Relaxed structures: amorphous Ti45Al42Hf13 oxide

A learned potential made each cell by melting and quenching, and DFT then relaxed it at 0 K.

A cell of the glass, with its volume free (Al14Hf5O63Ti16), relaxed in r2SCAN+rVV10:
98
Lattice="10.4644 0 0 0 10.4644 0 0 0 10.4644" pbc="T T T"
Ti 1.798 8.942 0.147
O 4.336 3.767 0.31
O 4.349 6.617 0.487
Ti 4.753 0.435 0.577
O 7.5 3.493 0.636
Al 9.121 8.375 0.612
O 6.382 1.142 0.682
Hf 8.249 5.442 0.771
O 1.597 2.744 1.018
Al 3.36 5.137 1.045
O 0.363 8.074 0.978
O 1.081 0.116 1.199
O 9.439 1.421 1.326
O 7.816 7.386 1.337
Al 7.768 1.942 1.38
Al 0.541 4.145 1.406
O 5.444 9.309 1.449
Al 4.409 7.905 1.716
O 2.716 8.307 1.747
O 3.69 1.083 1.833
O 8.793 9.508 2.049
Al 1.999 1.401 2.093
O 1.744 5.252 2.111
O 9.447 4.342 2.32
O 7.041 5.278 2.497
Al 10.134 0.153 2.644
Al 1.175 7.906 2.641
O 4.021 5.149 2.786
Hf 7.061 8.775 2.773
O 5.48 7.415 3.037
O 7.44 2.277 3.094
O 10.169 6.966 3.057
O 0.936 1.575 3.498
O 0.802 9.419 3.499
Ti 8.126 4.037 3.593
Ti 5.57 5.572 3.591
O 9.167 0.509 4.128
Ti 2.225 5.503 4.076
O 2.248 7.301 4.094
O 6.462 10.318 4.163
O 6.361 4.053 4.513
O 7.877 7.963 4.534
Ti 7.573 1.255 4.725
Ti 9.655 6.911 4.698
O 3.568 9.954 4.653
O 9.174 3.031 4.75
O 0.524 5.272 4.927
O 8.449 5.411 5.064
Ti 0.032 1.518 5.23
O 5.783 6.337 5.346
Hf 1.757 9.108 5.337
O 3.27 4.93 5.359
Ti 4.957 10.45 5.584
O 0.171 7.895 5.804
O 6.024 1.656 6.009
O 0.989 0.3 6.107
Ti 9.901 4.273 6.112
Ti 6.821 7.712 6.06
Ti 6.719 4.759 6.223
O 8.648 1.155 6.352
O 0.53 2.923 6.425
O 5.626 8.971 6.428
O 5.18 4.11 6.858
O 3.853 0.795 7.029
O 8.059 3.707 6.986
Al 3.56 4.952 7.132
O 2.699 8.891 7.212
O 8.261 8.385 7.345
O 7.115 6.261 7.366
O 2.023 5.869 7.506
O 9.848 5.594 7.58
Ti 4.813 2.337 7.652
Ti 7.837 1.979 7.793
Al 2.862 7.369 8.001
O 3.334 3.44 8.083
O 4.36 6.43 8.123
Al 8.634 6.778 8.057
O 6.768 0.432 8.247
Ti 2.703 0.241 8.485
O 6.235 2.807 8.742
Ti 7.492 9.392 8.742
O 9.111 2.018 8.998
O 1.631 1.738 9.101
Hf 0.742 5.805 9.148
O 1.037 9.856 9.138
O 4.04 1.499 9.439
O 6.299 8.228 9.379
Al 5.443 6.702 9.504
O 1.899 7.427 9.489
O 9.205 6.965 9.708
Al 2.831 3.007 9.806
O 6.585 5.427 9.933
O 3.469 9.665 9.918
O 8.939 9.735 9.885
Hf 10.412 0.935 10.014
O 2.191 4.746 10.075
Al 6.011 3.737 10.211
O 10.08 4.706 10.462

A cell of the glass, with its volume free (Al16Hf4O64Ti16), relaxed in r2SCAN+rVV10:
100
Lattice="10.3073 0 0 0 10.3073 0 0 0 10.3073" pbc="T T T"
O 6.656 1.307 0.049
O 2.217 1.328 0.116
O 4.836 3.135 0.107
O 10.291 5.375 0.131
O 2.389 3.938 0.165
Al 0.446 1.612 0.326
O 10.257 10.23 0.347
Ti 1.231 6.698 0.456
O 7.995 7.065 0.707
Ti 3.089 10.078 0.687
O 5.391 5.514 0.837
Ti 9.227 3.867 0.938
Ti 8.704 8.88 0.895
Ti 6.188 7.168 1.286
O 4.725 0.191 1.361
Al 6.207 2.268 1.446
O 7.013 9.244 1.537
Hf 3.68 4.348 1.649
O 2.632 6.353 1.603
O 0.167 2.584 1.737
O 7.667 3.312 1.81
O 0.122 7.596 2.19
O 2.45 9.144 2.362
O 4.88 2.91 2.486
O 9.425 4.893 2.515
O 4.941 8.068 2.459
O 9.279 9.837 2.675
O 6.652 1.185 2.922
O 2.275 3.65 2.923
Al 3.435 7.294 2.909
Al 0.66 9.28 2.926
Ti 5.626 9.777 2.965
O 6.931 6.578 3.289
Al 0.873 2.466 3.438
O 4.101 5.551 3.472
O 1.363 0.723 3.6
Al 8.257 3.816 3.59
Ti 9.894 6.31 3.657
O 4.38 0.446 3.937
O 9.243 2.333 3.972
Hf 8.277 0.563 4.062
Al 5.788 5.477 4.138
O 6.555 3.883 4.201
O 1.332 6.034 4.2
O 6.896 9.226 4.19
Al 2.804 9.895 4.195
Ti 5.22 2.34 4.263
Al 2.659 4.463 4.525
O 3.376 8.068 4.496
O 1.037 8.749 4.597
O 8.995 4.893 4.821
Al 7.234 7.595 4.875
O 1.244 3.338 5.046
O 3.998 3.278 5.043
O 9.024 7.243 5.059
Al 2.083 7.223 5.365
O 6.417 1.55 5.594
O 5.93 6.425 5.594
O 9.046 10.115 5.723
O 2.822 0.013 5.959
O 3.021 5.651 5.982
Hf 0.771 9.802 6.376
Ti 9.285 5.646 6.542
O 6.997 8.318 6.6
Ti 0.499 3.124 6.702
O 0.447 1.419 6.889
O 0.693 5.315 6.889
O 1.577 7.835 6.913
Al 5.644 7.304 7.105
O 9.081 3.804 7.185
Ti 6.117 1.808 7.365
O 4.18 8.229 7.513
Hf 8.017 9.764 7.52
Ti 3.815 10.279 7.553
Ti 2.456 5.135 7.653
O 4.194 1.778 7.786
O 7.929 1.464 7.859
O 1.92 3.363 7.934
O 9.898 9.318 7.946
O 5.91 10.284 7.913
O 8.643 6.496 7.95
O 6.514 3.45 8.131
O 2 9.847 8.208
O 4.073 4.475 8.449
O 5.98 6.219 8.433
Al 2.643 7.996 8.366
Al 8.277 3.097 8.597
O 2.248 6.367 9.03
Ti 3.318 2.919 9.346
Ti 5.787 4.76 9.323
Al 0.596 9.24 9.358
O 7.85 9.349 9.548
O 4.094 10.036 9.461
O 9.617 2.62 9.727
Al 8.88 6.274 9.662
O 7.97 4.579 9.789
O 10.058 7.753 9.934
Ti 6.005 9.939 10.059
O 5.52 8.073 10.223
O 2.107 8.486 10.153

A cell of the glass, with its volume free (Al14Hf5O63Ti16), relaxed in r2SCAN+rVV10:
98
Lattice="10.5268 0 0 0 10.5268 0 0 0 10.5268" pbc="T T T"
Ti 6.341 9.232 0.043
Hf 2.888 9.456 0.103
O 6.893 2.082 0.31
O 2.222 7.56 0.417
O 4.075 3.122 0.533
Al 0.658 6.815 0.469
O 1.29 2.544 0.626
Al 3.897 4.839 0.642
O 4.755 8.994 0.778
O 5.532 5.504 1.012
O 9.342 3.441 1.11
Ti 8.664 5.093 1.232
O 7.594 10.06 1.237
Hf 8.322 1.549 1.478
Hf 2.975 1.677 1.645
O 2.475 4.902 1.63
O 10.356 5.787 1.613
O 1.896 10.334 1.597
Ti 0.852 4.099 1.654
O 9.858 9.227 1.846
O 7.475 7.31 2.179
Ti 6.16 6.092 2.616
O 4.566 1.343 2.668
Al 8.127 8.943 2.657
Al 0.47 10.329 2.695
O 7.742 4.8 2.782
O 9.851 1.145 2.977
O 7.257 2.216 3.177
O 0.685 3.656 3.299
O 4.765 7.044 3.256
O 6.602 9.626 3.46
Al 5.218 0.129 3.638
O 1.808 1.22 3.615
O 5.487 4.467 3.68
Al 0.233 2.198 4.15
Ti 7.342 3.589 4.21
O 0.84 9.472 4.226
O 3.844 9.636 4.163
O 8.683 8.975 4.473
Al 2.309 10.369 4.676
O 2.658 4.958 4.812
Ti 4.215 7.825 4.78
O 9.064 2.902 4.951
Ti 4.291 4.399 5.072
O 7.645 5.662 5.216
Al 7.093 9.582 5.198
O 5.85 0.579 5.274
O 10.51 6.855 5.308
O 2.563 7.582 5.274
Al 10.225 8.618 5.28
O 3.794 2.578 5.618
Al 1.613 6.1 5.679
O 5.897 8.313 5.702
O 4.808 6.069 5.847
O 0.802 2.148 5.89
O 6.092 3.554 6.022
O 0.311 4.667 6.34
Ti 6.543 6.65 6.283
O 2.466 0.077 6.406
Ti 9.263 5.81 6.35
Ti 5.314 1.824 6.477
Ti 9.728 2.785 6.762
O 7.563 10.046 6.821
O 8.259 7.445 6.878
O 0.167 9.137 6.922
Ti 2.436 2.076 7.047
O 8.467 4.101 7.167
O 2.056 6.257 7.455
O 9.247 1.328 7.675
Al 6.813 3.892 7.721
O 2.346 3.655 7.847
O 4.162 1.599 7.897
O 6.677 2.018 7.888
O 6.617 5.8 7.925
Ti 1.481 9.825 7.865
O 9.843 6.043 8.13
Ti 0.843 4.755 8.209
Ti 7.795 0.349 8.276
O 1.423 1.176 8.433
O 2.962 8.662 8.619
O 10.428 3.305 8.774
Hf 8.407 7.271 8.937
Ti 2.692 6.841 9.055
O 5.791 3.96 9.179
O 6.087 0.018 9.345
O 8.445 9.355 9.289
O 4.099 5.869 9.632
Al 0.386 1.879 9.736
Hf 5.25 2.026 9.739
Al 6.02 5.724 9.718
O 6.485 7.563 9.72
O 0.907 9.642 9.695
O 1.293 5.636 9.804
O 7.893 5.555 10.183
O 9.851 7.667 10.307
O 3.658 0.788 10.479
O 9.669 0.873 10.519
Al 9.818 9.531 10.525

A cell of the glass, with its volume free (Al16Hf4O64Ti16), relaxed in r2SCAN+rVV10:
100
Lattice="10.2212 0 0 0 10.2212 0 0 0 10.2212" pbc="T T T"
Ti 8.104 0.881 0.088
Hf 9.344 4.164 0.065
O 0.83 7.548 0.201
Al 2.755 8.374 0.25
O 8.114 7.903 0.308
Al 6.302 8.167 0.47
O 4.532 8.908 0.514
Ti 6.221 3.423 0.572
Ti 5.144 0.516 0.68
O 9.698 0.032 0.809
Al 1.069 1.028 0.824
O 4.919 5.061 0.832
Al 9.663 8.443 0.902
O 0.15 2.68 1.016
Al 1.727 5.894 0.965
O 2.117 9.774 1.273
O 6.727 1.508 1.443
O 7.647 4.36 1.442
O 2.842 7.122 1.59
O 2.548 4.449 1.73
O 0.171 5.261 1.767
O 2.055 1.769 2.203
Al 1.257 3.377 2.216
O 5.971 7.818 2.277
O 4.637 0.578 2.496
O 5.523 3.41 2.477
Al 4.128 4.498 2.512
Al 4.213 7.477 2.598
O 9.706 8.043 2.613
Ti 2.724 0.221 3.014
Al 7.117 3.944 3.185
O 7.687 9.719 3.19
O 4.469 5.968 3.421
Ti 6.305 0.878 3.463
O 9.747 1.21 3.545
Hf 9.795 6.159 3.515
O 3.575 8.723 3.659
O 8.788 4.322 3.812
Ti 9.598 9.601 3.801
O 0.919 3.497 3.94
O 1.261 9.538 3.929
O 7.465 2.326 3.971
Ti 6.757 8.129 3.969
O 7.978 6.73 4.176
O 3.477 3.939 4.332
O 1.22 6.864 4.356
Ti 9.372 2.597 4.584
O 2.896 1.218 4.692
O 5.315 1.751 4.827
O 6.469 4.586 4.79
Al 2.275 8.278 4.794
O 5.878 9.683 4.75
Ti 2.218 2.9 5.185
O 5.798 7.235 5.313
Hf 4.618 5.389 5.433
O 9.141 8.922 5.39
O 9.854 5.618 5.7
O 3.074 6.839 5.73
Ti 8.055 5.335 5.784
O 0.408 2.393 5.992
Ti 6.479 2.62 5.983
Al 1.391 5.948 5.956
Hf 4.436 0.279 6.078
O 8.268 1.202 6.101
O 2.596 9.284 6.29
O 8.206 3.553 6.446
O 2.02 4.348 6.55
O 5.063 3.706 6.623
Al 5.988 7.531 7.107
O 7.419 6.278 7.163
Ti 8.833 9.452 7.177
O 0.277 0.33 7.273
O 5.755 1.459 7.295
O 3.242 1.636 7.27
O 4.75 8.822 7.297
Ti 9.386 2.023 7.366
O 4.704 6.24 7.389
O 1.418 6.795 7.497
Ti 3.223 7.686 7.573
O 7.262 8.675 7.601
Ti 1.947 0.383 7.96
Al 4.615 2.744 8.173
Al 1.724 4.044 8.345
O 9.527 8.1 8.257
O 0.047 3.313 8.47
O 8.57 0.665 8.575
O 3.428 4.009 8.781
Al 7.942 7.193 8.788
O 2.466 9.066 8.821
Al 0.347 6.742 8.874
O 5.922 4.012 9.029
O 9.025 5.82 9.191
Ti 4.713 5.495 9.284
O 6.154 6.977 9.342
O 1.677 1.329 9.431
O 3.336 6.872 9.362
O 1.171 5.177 9.625
O 4.776 1.946 9.898
O 7.941 2.703 9.855
O 6.67 9.892 10.154

A cell of the glass, with its volume free (Al14Hf5O63Ti16), relaxed in r2SCAN+rVV10:
98
Lattice="10.227 0 0 0 10.227 0 0 0 10.227" pbc="T T T"
O 8.008 6.071 0.007
O 7.051 8.551 0.046
O 7.455 1.337 0.074
O 2.123 3.913 0.051
Hf 5.626 2.136 0.391
O 5.471 4.279 0.608
O 3.668 1.726 0.877
O 9.2 3.203 0.939
O 4.483 8.379 1.224
Al 3.901 10.162 1.172
O 10.217 5.269 1.268
O 9.559 7.991 1.286
Al 2.735 3.104 1.446
O 0.538 0.073 1.573
Ti 6.353 8.715 1.716
O 5.639 0.296 1.8
O 1.848 7.524 2.154
O 1.319 2.559 2.328
O 6.311 2.729 2.343
Al 5.35 4.516 2.365
O 4.439 6.047 2.427
Ti 0.364 6.568 2.451
O 7.905 9.882 2.493
Ti 9.597 9.281 2.646
O 3.814 3.608 2.749
Ti 9.867 3.797 2.694
O 2.976 10.047 2.735
O 6.691 7.446 2.897
Ti 3.432 7.281 3.038
Ti 1.537 0.928 3.108
Ti 7.088 1.273 3.148
O 8.859 2.163 3.278
O 8.583 4.845 3.396
O 1.012 5.207 3.48
O 9.644 7.702 3.735
O 4.579 8.479 4.021
O 5.893 4.494 4.121
O 0.328 10.226 4.182
O 5.391 1.002 4.287
O 2.792 1.479 4.546
Hf 4.509 2.938 4.561
Al 6.118 7.608 4.589
O 0.349 3.296 4.681
O 2.791 6.499 4.701
Ti 3.826 10.151 4.661
Al 7.512 4.797 4.778
O 7.68 1.11 4.963
Ti 9.217 2.217 5.238
O 7.031 8.975 5.219
O 7.466 6.499 5.401
Al 9.111 7.32 5.358
Hf 1.473 4.865 5.51
O 2.419 9.079 5.516
O 3.296 3.847 5.799
O 8.081 3.551 5.943
O 10.017 5.932 6.016
O 5.077 7.046 6.043
Ti 6.44 0.204 6.133
Al 0.822 9.836 6.093
O 5.554 2.754 6.319
Ti 3.22 7.499 6.262
O 4.531 0.079 6.438
O 0.148 1.303 6.418
O 10.062 8.421 6.377
O 1.973 6.427 7.133
Al 4.155 3.147 7.406
O 1.331 3.722 7.423
Al 7.037 3.154 7.495
Hf 6.539 6.942 7.49
O 7.309 1.21 7.551
Al 0.139 6.938 7.581
O 6.503 9.044 7.641
Al 1.299 1.934 7.742
O 6.565 4.96 7.737
O 1.635 10.166 7.767
O 3.124 1.821 7.939
O 8.491 7.189 7.942
O 3.672 8.423 7.948
Al 3.613 0.058 8.172
O 3.828 4.662 8.273
O 5.585 2.974 8.755
O 8.415 3.375 8.761
O 0.152 5.522 8.825
Ti 2.034 4.92 8.851
Ti 7.046 10.153 8.977
O 0.402 7.975 9.077
Al 5.387 4.844 9.15
O 5.348 6.682 9.165
O 0.361 1.603 9.272
O 8.932 9.742 9.306
O 5.153 0.335 9.363
Ti 3.848 7.728 9.688
Hf 0.796 9.832 9.666
Al 8.982 2.078 9.84
O 2.667 6.509 9.819
Ti 8.786 7.771 9.768
Ti 9.148 4.758 9.948
O 2.837 9.635 10.005

A cell of the glass, with its volume free (Al16Hf5O66Ti16), relaxed in r2SCAN+rVV10:
103
Lattice="10.3952 0 0 0 10.3952 0 0 0 10.3952" pbc="T T T"
O 7.291 8.53 0.098
O 9.055 1.997 0.2
O 4.579 4.524 0.451
O 9.004 4.726 0.566
O 2.879 7.797 0.638
O 1.756 4.086 0.706
Ti 6.411 10.179 0.775
Hf 0.017 0.674 1.138
O 3.529 2.056 1.068
Al 7.392 5.597 1.072
Al 8.783 8.205 1.119
O 4.753 9.631 1.1
O 1.928 10.162 1.294
Ti 5.148 3.143 1.507
Al 8.626 3.199 1.473
O 6.926 3.893 1.63
Al 1.478 8.435 1.598
Al 3.502 0.415 1.678
O 0.951 6.527 1.71
O 6.011 6.597 1.693
O 6.185 1.381 1.813
Ti 4.506 7.429 1.826
O 10.155 9.087 1.84
O 8.464 6.743 2.106
Al 2.342 3.204 2.182
O 0.903 2.123 2.382
O 7.354 9.573 2.47
O 8.851 1.613 2.569
O 3.708 6.06 2.814
O 4.113 3.448 2.95
O 9.243 4.093 3.037
Al 7.306 0.969 3.216
Ti 1.886 6.203 3.246
O 2.272 8.169 3.19
O 3.595 0.527 3.422
Al 9.316 5.875 3.379
O 4.856 8.451 3.41
O 1.903 4.421 3.501
Ti 10.073 2.46 4.011
Al 6.488 8.829 3.966
O 0.273 6.709 4.186
O 6.876 2.38 4.28
Ti 3.158 9.461 4.292
Ti 4.038 4.739 4.406
O 5.768 5.018 4.463
O 8.211 5.855 4.728
O 6.925 0.002 4.789
Ti 7.413 4.138 4.841
O 9.504 0.862 4.911
O 1.202 2.21 4.982
O 1.298 9.666 4.956
Al 0.31 8.219 5.113
O 8.963 8.49 5.267
O 9.226 3.452 5.443
O 6.576 7.723 5.354
O 3.295 6.296 5.457
O 3.845 3.583 5.81
O 4.141 9.283 5.758
Al 8.522 10.128 5.896
Al 6.511 1.72 5.953
Ti 0.763 0.849 6.063
Al 8.105 7.046 6.096
Hf 4.775 7.493 6.335
O 6.732 3.537 6.421
O 1.054 4.832 6.524
O 0.74 7.61 6.702
O 2.285 0.536 7.028
O 7.617 0.813 7.042
O 5.119 1.459 7.063
Ti 10.017 3.939 7.143
O 8.647 5.434 7.148
Ti 1.985 6.259 7.225
O 9.846 10.028 7.229
O 10.351 2.055 7.401
Ti 4.197 3.177 7.515
O 5.952 6.234 7.572
O 3.352 7.553 7.783
O 8.291 7.812 7.791
O 5.874 8.841 7.797
Ti 7.285 4.545 8.092
Al 5.543 0.141 8.193
O 3.407 4.957 8.187
O 8.358 3.215 8.434
Hf 10.276 8.369 8.536
O 5.584 3.773 8.617
Hf 8.926 1.186 8.671
O 2.998 2.426 8.683
Ti 2.367 0.486 8.765
O 0.453 4.081 8.932
O 1.165 6.59 8.852
Ti 6.76 7.631 8.886
O 1.675 9.177 9.109
O 4.019 10.087 9.074
Ti 4.798 5.458 9.294
Al 3.367 8.334 9.393
O 6.67 0.6 9.511
Al 1.676 3.071 9.661
O 6.977 5.746 9.693
O 4.899 7.3 9.793
O 9.523 9.972 9.824
O 1.063 1.423 9.868
O 9.641 7.332 10.193
Hf 0.328 5.536 10.392
